Relaxed structures from a DFT study of H2O adsorbed on Si0.5Ge0.5(100)-(2×1), with one H on each dimer atom

They can include metastable forms and reference structures, such as a clean host or a free molecule. Learned potentials proposed many of the starting structures, and made any amorphous part.

A slab (Ge28H26OSi28), relaxed in r2SCAN+rVV10 with the first 32 atoms held:
83
Lattice="11.0667 0 0 0 11.0667 0 0 0 28" pbc="T T F"
H 3.598 0.842 5.015
H 9.121 0.841 5.006
H 4.704 1.916 5.021
H 10.257 1.954 5.036
H 0.807 3.582 5.037
H 6.372 3.599 5.017
H 1.93 4.685 5.029
H 7.483 4.721 5.046
H 9.133 6.326 5.044
H 3.584 6.371 5
H 4.724 7.489 5.036
H 10.237 7.505 5.044
H 0.831 9.102 5.049
H 6.342 9.119 5.042
H 1.928 10.234 5.017
H 7.467 10.225 5.018
Ge 2.767 0 5.959
Ge 8.3 0 5.959
Si 0 2.767 5.959
Ge 5.533 2.767 5.959
Ge 2.767 5.533 5.959
Si 8.3 5.533 5.959
Si 0 8.3 5.959
Si 5.533 8.3 5.959
Si 1.383 1.383 7.343
Ge 6.917 1.383 7.343
Si 4.15 4.15 7.343
Ge 9.683 4.15 7.343
Si 1.383 6.917 7.343
Si 6.917 6.917 7.343
Ge 4.15 9.683 7.343
Ge 9.683 9.683 7.343
Si 2.724 2.807 8.673
Si 0.049 5.514 8.704
Ge 5.533 5.534 8.72
Ge 2.752 8.279 8.742
Si 8.259 8.302 8.689
Si 5.551 11.046 8.715
Ge 11.065 0.044 8.76
Ge 8.333 2.739 8.787
Ge 4.117 1.383 9.981
Ge 9.668 6.904 9.989
Si 1.366 4.127 10.134
Si 6.934 4.163 10.056
Si 1.391 9.698 10.058
Si 9.713 1.393 10.23
Ge 4.163 6.92 10.22
Ge 6.911 9.668 10.171
Ge 5.533 2.776 11.358
Si 8.28 5.543 11.353
Ge 11.039 8.338 11.374
Si 2.768 11.055 11.352
Si 0.037 2.758 11.577
Ge 2.725 5.496 11.612
Si 5.542 8.305 11.638
Ge 8.346 11.052 11.646
Si 1.456 1.28 12.82
Ge 9.638 4.239 12.844
Si 6.996 6.84 12.843
Si 4.08 9.769 12.831
Ge 6.828 1.437 12.922
Ge 4.223 4.079 12.939
Ge 1.282 6.99 12.922
Si 9.775 9.612 12.946
Si 4.983 0.465 14.09
Ge 3.25 2.185 14.138
Ge 7.769 3.333 14.138
Si 6.058 5.083 14.106
Si 10.525 6.048 14.133
Ge 8.799 7.775 14.134
Ge 2.267 8.875 14.122
Si 0.515 10.591 14.086
H 5.332 0.05 15.488
H 5.721 5.486 15.504
H 10.87 5.639 15.526
H 0.207 11.014 15.482
H 2.833 2.519 15.579
H 8.176 2.991 15.59
H 8.364 8.11 15.566
H 2.677 8.529 15.563
O 8.388 10.982 15.598
H 7.447 10.83 15.733
H 8.495 0.861 15.754
